Relaxed structures: Pm-3m NiAl(110) on P63/m Ti3Se4(10-10)

6 cells of NiAl(110) on 2 of Ti3Se4(10-10), with [1-12] along [0001]; the film is strained by +2.0% and −0.4% in the plane and −0.4% along its normal. The learned potential PET-MAD placed the film on the substrate, for up to three pairs of terminations. DFT then relaxed up to 6 Å on each side of the interface, with the rest of the substrate held and the rest of the film rigid, and the same atoms of each slab alone.

The interface (36 Al, 36 Ni, 32 Se and 24 Ti atoms), relaxed in r2SCAN+rVV10:
128
Lattice="7.136 0 0 0 9.8573 0 0 0 40.96" pbc="T T F"
Se 0.892 1.861 6.684
Se 4.46 1.861 6.684
Se 2.675 4.933 6.727
Se 6.243 4.933 6.727
Se 2.674 8.451 7.088
Se 6.242 8.451 7.088
Ti 0.891 6.661 7.449
Ti 4.459 6.661 7.449
Ti 2.674 0.998 8.232
Ti 6.242 0.998 8.232
Ti 0.89 3.801 8.313
Ti 4.458 3.801 8.313
Ti 2.676 7.875 9.609
Ti 6.244 7.875 9.609
Se 0.89 6.035 9.819
Se 4.458 6.035 9.819
Se 0.89 9.776 9.777
Se 4.458 9.776 9.777
Se 2.673 2.919 9.926
Se 6.241 2.919 9.926
Ti 2.676 0.756 11.481
Ti 6.244 0.756 11.481
Se 2.676 8.146 12.182
Se 6.244 8.146 12.182
Se 0.892 1.712 13.018
Se 4.46 1.712 13.018
Ti 0.892 9.101 13.72
Ti 4.46 9.101 13.72
Se 0.892 6.899 15.177
Se 4.46 6.899 15.177
Se 2.676 0 15.446
Se 6.244 0 15.446
Se 2.676 3.682 15.595
Se 6.244 3.682 15.595
Ti 0.892 1.873 15.654
Ti 4.46 1.873 15.654
Ti 2.67 6.055 16.782
Ti 6.246 6.059 16.775
Ti 0.889 8.732 16.973
Ti 4.461 8.75 16.952
Se 0.883 1.249 18.122
Se 4.457 1.267 18.129
Ti 2.656 3.075 18.056
Ti 6.253 3.079 18.074
Se 4.457 4.928 18.268
Se 0.889 4.955 18.309
Se 2.698 7.882 18.577
Se 6.223 7.876 18.581
Ti 2.771 5.694 20.035
Ti 6.146 5.681 20.022
Se 2.586 3.189 20.643
Se 6.256 3.2 20.728
Se 0.88 6.71 21.491
Se 4.491 6.542 21.772
Ti 4.335 3.995 22.147
Ti 0.918 4.329 22.167
Al 4.963 0.605 24.125
Al 0.204 7.134 24.081
Al 0.194 2.177 24.177
Ni 4.95 7.996 24.218
Al 2.56 8.822 24.173
Ni 2.578 1.402 24.278
Ni 4.977 3.062 24.328
Al 2.572 3.845 24.286
Al 4.975 5.543 24.27
Ni 2.546 6.296 24.293
Ni 0.19 9.599 24.307
Ni 0.126 4.628 24.384
Al 1.379 0.581 26.211
Ni 6.124 1.402 26.245
Al 3.738 2.209 26.239
Al 1.392 5.516 26.241
Ni 6.151 6.336 26.236
Al 3.758 7.161 26.189
Ni 1.363 7.961 26.194
Al 6.122 8.791 26.188
Ni 3.769 9.621 26.214
Ni 1.355 3.041 26.275
Al 6.119 3.845 26.32
Ni 3.769 4.684 26.288
Al 4.933 0.577 28.243
Ni 2.543 1.405 28.244
Ni 2.576 6.345 28.23
Al 0.194 7.164 28.239
Ni 4.95 7.97 28.214
Al 2.559 8.798 28.221
Ni 0.172 9.625 28.221
Al 0.172 2.22 28.262
Ni 4.914 3.043 28.262
Al 2.558 3.869 28.26
Ni 0.201 4.696 28.258
Al 4.952 5.52 28.255
Al 1.372 0.583 30.259
Ni 6.129 1.404 30.268
Al 3.75 2.225 30.259
Ni 1.372 3.047 30.268
Al 6.129 3.868 30.259
Ni 3.75 4.69 30.268
Al 1.372 5.511 30.259
Ni 6.129 6.333 30.268
Al 3.75 7.154 30.259
Ni 1.372 7.976 30.268
Al 6.129 8.797 30.259
Ni 3.75 9.619 30.268
Ni 2.561 1.404 32.224
Ni 4.94 3.047 32.224
Ni 0.183 4.69 32.224
Ni 2.561 6.333 32.224
Ni 4.94 7.976 32.224
Ni 0.183 9.619 32.224
Al 4.94 0.583 32.28
Al 0.182 2.226 32.28
Al 2.561 3.869 32.28
Al 4.94 5.512 32.28
Al 0.182 7.155 32.28
Al 2.561 8.797 32.28
Ni 6.131 1.405 34.19
Ni 1.373 3.048 34.19
Ni 3.752 4.691 34.19
Ni 6.131 6.334 34.19
Ni 1.373 7.977 34.19
Ni 3.752 9.619 34.19
Al 1.373 0.585 34.322
Al 3.752 2.228 34.322
Al 6.131 3.87 34.322
Al 1.373 5.513 34.322
Al 3.752 7.156 34.322
Al 6.131 8.799 34.322

The slab of P63/m Ti3Se4(10-10) alone (32 Se and 24 Ti atoms), relaxed in r2SCAN+rVV10:
56
Lattice="7.136 0 0 0 9.8573 0 0 0 28.8" pbc="T T F"
Se 0.892 1.861 6.783
Se 4.46 1.861 6.783
Se 2.675 4.933 6.827
Se 6.243 4.933 6.827
Se 2.674 8.451 7.187
Se 6.242 8.451 7.187
Ti 0.891 6.661 7.549
Ti 4.459 6.661 7.549
Ti 2.674 0.998 8.331
Ti 6.242 0.998 8.331
Ti 0.89 3.801 8.413
Ti 4.458 3.801 8.413
Ti 2.676 7.875 9.708
Ti 6.244 7.875 9.708
Se 0.89 6.035 9.919
Se 4.458 6.035 9.919
Se 0.89 9.776 9.877
Se 4.458 9.776 9.877
Se 2.673 2.919 10.025
Se 6.241 2.919 10.025
Ti 2.676 0.756 11.58
Ti 6.244 0.756 11.58
Se 2.676 8.146 12.281
Se 6.244 8.146 12.281
Se 0.892 1.712 13.118
Se 4.46 1.712 13.118
Ti 0.892 9.101 13.819
Ti 4.46 9.101 13.819
Se 0.892 6.899 15.277
Se 4.46 6.899 15.277
Se 2.676 0 15.545
Se 6.244 0 15.545
Se 2.676 3.682 15.695
Se 6.244 3.682 15.695
Ti 0.892 1.873 15.754
Ti 4.46 1.873 15.754
Ti 2.676 6.045 16.879
Ti 6.244 6.024 16.886
Ti 0.897 8.742 17.054
Ti 4.456 8.742 17.054
Se 0.905 1.253 18.221
Se 4.447 1.254 18.221
Ti 2.676 3.091 18.197
Ti 6.244 3.065 18.163
Se 0.899 4.938 18.415
Se 4.453 4.938 18.414
Se 6.244 7.882 18.644
Se 2.676 7.891 18.664
Ti 2.679 5.748 20.15
Ti 6.243 5.663 20.187
Se 6.241 3.088 20.749
Se 2.674 3.259 20.961
Se 0.915 6.79 21.757
Se 4.438 6.793 21.757
Ti 0.682 4.45 22.039
Ti 4.665 4.452 22.038

The strained slab of Pm-3m NiAl(110) alone (36 Al and 36 Ni atoms), relaxed in r2SCAN+rVV10:
72
Lattice="7.136 0 0 0 9.8573 0 0 0 24" pbc="T T F"
Al 4.929 0.599 6.902
Al 0.172 2.241 6.902
Al 2.551 3.884 6.902
Al 4.929 5.527 6.902
Al 0.172 7.17 6.902
Al 2.551 8.813 6.902
Ni 2.551 1.42 7.069
Ni 4.93 3.063 7.069
Ni 0.171 4.705 7.069
Ni 2.551 6.348 7.069
Ni 4.93 7.991 7.069
Ni 0.172 9.634 7.069
Al 1.361 0.598 8.966
Ni 6.119 1.42 9
Al 3.74 2.241 8.966
Ni 1.361 3.062 9
Al 6.118 3.884 8.966
Ni 3.74 4.706 9
Al 1.361 5.527 8.965
Ni 6.119 6.348 9
Al 3.74 7.17 8.966
Ni 1.361 7.991 9
Al 6.119 8.813 8.966
Ni 3.74 9.634 9
Al 4.929 0.599 10.99
Ni 2.55 1.42 10.975
Al 0.171 2.241 10.99
Ni 4.928 3.063 10.975
Al 2.55 3.884 10.99
Ni 0.172 4.706 10.975
Al 4.929 5.527 10.99
Ni 2.55 6.349 10.975
Al 0.171 7.17 10.99
Ni 4.929 7.991 10.975
Al 2.55 8.813 10.99
Ni 0.171 9.634 10.975
Al 1.36 0.599 12.998
Ni 6.117 1.421 13.007
Al 3.738 2.242 12.998
Ni 1.36 3.064 13.007
Al 6.117 3.885 12.998
Ni 3.738 4.707 13.007
Al 1.36 5.528 12.998
Ni 6.117 6.349 13.007
Al 3.738 7.17 12.998
Ni 1.36 7.992 13.007
Al 6.117 8.813 12.998
Ni 3.738 9.635 13.007
Al 4.928 0.599 15.019
Ni 2.549 1.421 14.963
Al 0.17 2.242 15.019
Ni 4.928 3.064 14.963
Al 2.549 3.885 15.019
Ni 0.171 4.707 14.963
Al 4.928 5.528 15.019
Ni 2.549 6.349 14.963
Al 0.17 7.171 15.019
Ni 4.928 7.992 14.963
Al 2.549 8.814 15.019
Ni 0.171 9.635 14.963
Ni 6.119 1.421 16.929
Ni 1.361 3.064 16.929
Ni 3.74 4.707 16.929
Ni 6.119 6.35 16.929
Ni 1.361 7.993 16.929
Ni 3.74 9.636 16.929
Al 1.361 0.601 17.061
Al 3.74 2.244 17.061
Al 6.119 3.887 17.061
Al 1.361 5.53 17.061
Al 3.74 7.173 17.061
Al 6.119 8.816 17.061

The interface (36 Al, 36 Ni, 32 Se and 24 Ti atoms), relaxed in r2SCAN+rVV10:
128
Lattice="7.136 0 0 0 9.8573 0 0 0 40.96" pbc="T T F"
Ti 2.682 5.456 6.769
Ti 6.25 5.456 6.769
Se 2.675 3.107 7.027
Se 6.243 3.107 7.027
Se 0.896 6.734 7.88
Se 4.464 6.734 7.88
Ti 0.894 4.183 8.58
Ti 4.462 4.183 8.58
Se 0.89 1.992 10.06
Se 4.458 1.992 10.06
Se 2.675 4.961 10.346
Se 6.243 4.961 10.346
Se 2.676 8.645 10.491
Se 6.244 8.645 10.491
Ti 0.894 6.846 10.573
Ti 4.462 6.846 10.573
Ti 2.676 1.151 11.647
Ti 6.244 1.151 11.647
Ti 0.892 3.812 11.849
Ti 4.46 3.812 11.849
Se 0.892 6.175 13.027
Se 4.46 6.175 13.027
Ti 2.676 7.984 12.969
Ti 6.244 7.984 12.969
Se 0.892 0 13.177
Se 4.46 0 13.177
Se 2.676 2.958 13.445
Se 6.244 2.958 13.445
Ti 2.676 0.756 14.903
Ti 6.244 0.756 14.903
Se 2.676 8.146 15.604
Se 6.244 8.146 15.604
Se 0.892 1.712 16.441
Se 4.46 1.712 16.441
Ti 0.892 9.101 17.142
Ti 4.46 9.101 17.142
Se 0.912 6.834 18.573
Se 4.457 6.842 18.586
Se 2.675 0.025 18.811
Se 6.252 0.001 18.828
Ti 4.485 1.889 19.049
Ti 0.887 1.859 19.07
Se 6.274 3.682 19.102
Se 2.671 3.637 19.244
Ti 2.677 6.034 20.243
Ti 6.269 6.031 20.195
Ti 0.924 8.729 20.272
Ti 4.443 8.768 20.254
Se 4.476 1.24 21.496
Se 0.86 1.133 21.552
Ti 6.313 3.084 21.607
Se 4.515 4.902 21.843
Ti 2.598 3.04 21.879
Se 0.869 5.077 21.937
Se 2.722 7.914 21.886
Se 6.201 7.959 21.901
Ni 0.573 1.216 24.012
Al 5.267 1.956 24.116
Ni 5.214 4.408 24.095
Al 2.937 0.386 24.184
Al 0.494 3.615 24.2
Al 2.87 5.253 24.221
Ni 0.563 6.061 24.247
Al 5.29 6.894 24.177
Ni 2.888 7.768 24.206
Al 0.525 8.559 24.167
Ni 2.874 2.825 24.285
Ni 5.285 9.355 24.281
Al 6.498 0.351 26.127
Al 6.448 5.248 26.144
Ni 4.094 6.088 26.142
Ni 6.484 7.723 26.144
Ni 4.106 1.185 26.178
Al 1.678 1.954 26.174
Ni 6.453 2.786 26.198
Al 4.11 3.635 26.184
Ni 1.678 4.425 26.195
Al 1.722 6.902 26.179
Al 4.096 8.554 26.177
Ni 1.733 9.364 26.152
Al 2.905 0.335 28.177
Ni 0.525 1.132 28.176
Al 5.279 1.978 28.191
Ni 2.889 2.808 28.171
Al 0.514 3.611 28.191
Ni 5.281 4.45 28.192
Al 2.904 5.265 28.175
Ni 0.523 6.079 28.161
Al 5.286 6.908 28.17
Ni 2.907 7.722 28.201
Al 0.523 8.544 28.171
Ni 5.282 9.38 28.162
Al 6.471 0.332 30.192
Ni 4.092 1.154 30.201
Al 1.713 1.975 30.192
Ni 6.471 2.796 30.201
Al 4.092 3.618 30.192
Ni 1.713 4.439 30.201
Al 6.471 5.261 30.192
Ni 4.092 6.082 30.201
Al 1.713 6.903 30.192
Ni 6.471 7.725 30.201
Al 4.092 8.546 30.192
Ni 1.713 9.368 30.201
Al 2.903 0.332 32.213
Ni 0.524 1.154 32.157
Al 5.281 1.975 32.213
Ni 2.903 2.797 32.157
Al 0.524 3.618 32.213
Ni 5.282 4.439 32.157
Al 2.903 5.261 32.213
Ni 0.524 6.082 32.157
Al 5.281 6.904 32.213
Ni 2.903 7.725 32.157
Al 0.524 8.547 32.213
Ni 5.282 9.368 32.157
Ni 4.094 1.154 34.123
Ni 6.472 2.797 34.123
Ni 1.715 4.44 34.123
Ni 4.094 6.083 34.123
Ni 6.472 7.726 34.123
Ni 1.715 9.369 34.123
Al 6.472 0.334 34.255
Al 1.715 1.977 34.255
Al 4.094 3.62 34.255
Al 6.472 5.263 34.255
Al 1.715 6.905 34.255
Al 4.094 8.548 34.255

The interface (36 Al, 36 Ni, 32 Se and 24 Ti atoms), relaxed in r2SCAN+rVV10:
128
Lattice="7.136 0 0 0 9.8573 0 0 0 43.2" pbc="T T F"
Se 2.68 3.688 7.017
Se 6.248 3.688 7.017
Ti 0.896 3.926 8.641
Ti 4.464 3.926 8.641
Se 0.892 1.916 10.077
Se 4.46 1.916 10.077
Se 2.676 5.045 10.238
Se 6.244 5.045 10.238
Se 2.677 8.636 10.446
Se 6.245 8.636 10.446
Ti 0.894 6.875 10.73
Ti 4.462 6.875 10.73
Ti 2.676 1.135 11.698
Ti 6.244 1.135 11.698
Ti 0.893 3.797 11.849
Ti 4.461 3.797 11.849
Ti 2.678 7.988 12.967
Ti 6.245 7.988 12.967
Se 0.892 6.175 13.057
Se 4.46 6.175 13.057
Se 0.892 0 13.206
Se 4.46 0 13.206
Se 2.676 2.958 13.475
Se 6.244 2.958 13.475
Ti 2.676 0.756 14.932
Ti 6.244 0.756 14.932
Se 2.676 8.146 15.633
Se 6.244 8.146 15.633
Se 0.892 1.712 16.47
Se 4.46 1.712 16.47
Ti 0.892 9.101 17.171
Ti 4.46 9.101 17.171
Se 0.892 6.899 18.629
Se 4.46 6.899 18.629
Se 2.672 0.074 18.841
Se 6.247 0.09 18.832
Se 2.675 3.764 19.016
Se 6.246 3.756 19.032
Ti 0.901 1.935 19.133
Ti 4.451 1.93 19.116
Ti 2.663 6.027 20.243
Ti 6.266 6.027 20.247
Ti 0.87 8.837 20.297
Ti 4.478 8.855 20.278
Ti 2.647 3.128 21.436
Ti 6.283 3.137 21.455
Se 0.893 1.304 21.622
Se 4.465 1.334 21.61
Se 6.241 7.95 21.821
Se 2.682 7.979 21.792
Se 4.471 4.947 21.954
Se 0.901 4.98 22.08
Ti 5.997 6.144 23.73
Ti 3.104 6.272 23.717
Se 4.479 8.37 24.274
Se 0.927 7.547 24.451
Al 4.857 2.247 26.025
Al 0.07 3.835 25.971
Ni 4.855 4.701 25.97
Al 2.436 0.661 26.117
Ni 0.095 1.457 26.247
Ni 2.473 3.058 26.162
Al 2.464 5.461 26.212
Ni 0.004 6.217 26.184
Ni 2.586 8.002 26.178
Al 0.04 8.934 26.215
Ni 4.805 9.664 26.226
Al 4.857 7.055 26.254
Ni 3.677 1.423 28.128
Al 1.289 2.258 28.131
Ni 6.035 3.063 28.126
Al 3.675 3.879 28.094
Ni 1.233 4.701 28.122
Al 6.007 5.483 28.146
Al 1.271 7.168 28.128
Al 6.032 0.615 28.158
Ni 3.629 6.352 28.2
Ni 6.047 7.977 28.158
Al 3.664 8.815 28.175
Ni 1.298 9.632 28.154
Al 4.848 2.245 30.147
Ni 2.469 3.064 30.131
Ni 4.819 4.699 30.143
Al 2.482 0.601 30.154
Ni 0.104 1.413 30.163
Al 0.081 3.878 30.153
Al 2.444 5.516 30.158
Ni 0.079 6.341 30.151
Al 4.848 7.165 30.17
Ni 2.463 7.989 30.16
Al 0.096 8.805 30.157
Ni 4.863 9.633 30.165
Al 6.037 0.591 32.169
Ni 3.659 1.413 32.178
Al 1.28 2.234 32.169
Ni 6.037 3.056 32.178
Al 3.658 3.877 32.169
Ni 1.28 4.699 32.178
Al 6.037 5.52 32.169
Ni 3.659 6.342 32.178
Al 1.28 7.163 32.169
Ni 6.037 7.984 32.178
Al 3.658 8.806 32.169
Ni 1.28 9.627 32.178
Ni 0.091 1.413 34.134
Ni 2.47 3.056 34.134
Ni 4.848 4.699 34.134
Ni 0.091 6.342 34.134
Ni 2.47 7.985 34.134
Ni 4.848 9.627 34.134
Al 2.469 0.592 34.19
Al 4.848 2.235 34.19
Al 0.091 3.877 34.19
Al 2.469 5.52 34.19
Al 4.848 7.163 34.19
Al 0.091 8.806 34.19
Ni 3.66 1.414 36.1
Ni 6.039 3.057 36.1
Ni 1.282 4.699 36.1
Ni 3.66 6.342 36.1
Ni 6.039 7.985 36.1
Ni 1.282 9.628 36.1
Al 6.039 0.593 36.233
Al 1.281 2.236 36.233
Al 3.66 3.879 36.233
Al 6.039 5.522 36.233
Al 1.281 7.165 36.233
Al 3.66 8.808 36.233

The slab of P63/m Ti3Se4(10-10) alone (32 Se and 24 Ti atoms), relaxed in r2SCAN+rVV10:
56
Lattice="7.136 0 0 0 9.8573 0 0 0 32" pbc="T T F"
Se 2.68 3.688 6.993
Se 6.248 3.688 6.993
Ti 0.896 3.926 8.617
Ti 4.464 3.926 8.617
Se 0.892 1.916 10.054
Se 4.46 1.916 10.054
Se 2.676 5.045 10.214
Se 6.244 5.045 10.214
Se 2.677 8.636 10.422
Se 6.245 8.636 10.422
Ti 0.894 6.875 10.706
Ti 4.462 6.875 10.706
Ti 2.676 1.135 11.675
Ti 6.244 1.135 11.675
Ti 0.893 3.797 11.825
Ti 4.461 3.797 11.825
Ti 2.678 7.988 12.944
Ti 6.245 7.988 12.944
Se 0.892 6.175 13.033
Se 4.46 6.175 13.033
Se 0.892 0 13.182
Se 4.46 0 13.182
Se 2.676 2.958 13.451
Se 6.244 2.958 13.451
Ti 2.676 0.756 14.909
Ti 6.244 0.756 14.909
Se 2.676 8.146 15.61
Se 6.244 8.146 15.61
Se 0.892 1.712 16.446
Se 4.46 1.712 16.446
Ti 0.892 9.101 17.147
Ti 4.46 9.101 17.147
Se 0.892 6.899 18.605
Se 4.46 6.899 18.605
Se 2.676 0.024 18.854
Se 6.244 0.024 18.854
Se 2.676 3.744 18.917
Se 6.244 3.743 18.917
Ti 0.892 1.903 19.076
Ti 4.46 1.902 19.075
Ti 2.677 6.063 20.22
Ti 6.243 6.063 20.22
Ti 0.892 8.778 20.337
Ti 4.46 8.779 20.339
Ti 2.674 3.028 21.302
Ti 6.246 3.028 21.302
Se 0.892 1.253 21.567
Se 4.46 1.254 21.567
Se 0.892 4.837 21.76
Se 4.46 4.835 21.767
Se 2.674 7.948 21.965
Se 6.246 7.948 21.965
Ti 2.68 5.927 23.378
Ti 6.242 5.927 23.378
Se 0.893 6.141 24.987
Se 4.461 6.223 24.978
